Relaxed crystal structures

HeHf36 (P-6m2), no spin, relaxed in r2SCAN:
{"group": "P-6m2", "cell": {"a": 9.618, "c": 10.136}, "sites": [["He", "1a", 0, 0, 0], ["Hf", "3j", 0.1198, 0.8802, 0], ["Hf", "3j", 0.4433, 0.5567, 0], ["Hf", "3j", 0.7779, 0.2221, 0], ["Hf", "3k", 0.1111, 0.8889, 0.5], ["Hf", "3k", 0.4452, 0.5548, 0.5], ["Hf", "3k", 0.777, 0.223, 0.5], ["Hf", "6n", 0.2232, 0.7768, 0.2521], ["Hf", "6n", 0.5558, 0.4442, 0.2495], ["Hf", "6n", 0.8876, 0.1124, 0.2531]]}

Hf3Ge (P42/n), relaxed in revTPSS:
{"group": "P4_2/n", "origin": 2, "cell": {"a": 10.851, "c": 5.365}, "sites": [["Hf", "8g", 0.0337, 0.5688, 0.2449], ["Hf", "8g", 0.1098, 0.2229, 0.0283], ["Hf", "8g", 0.143, 0.6681, 0.7241], ["Ge", "8g", 0.0457, 0.209, 0.5355]]}
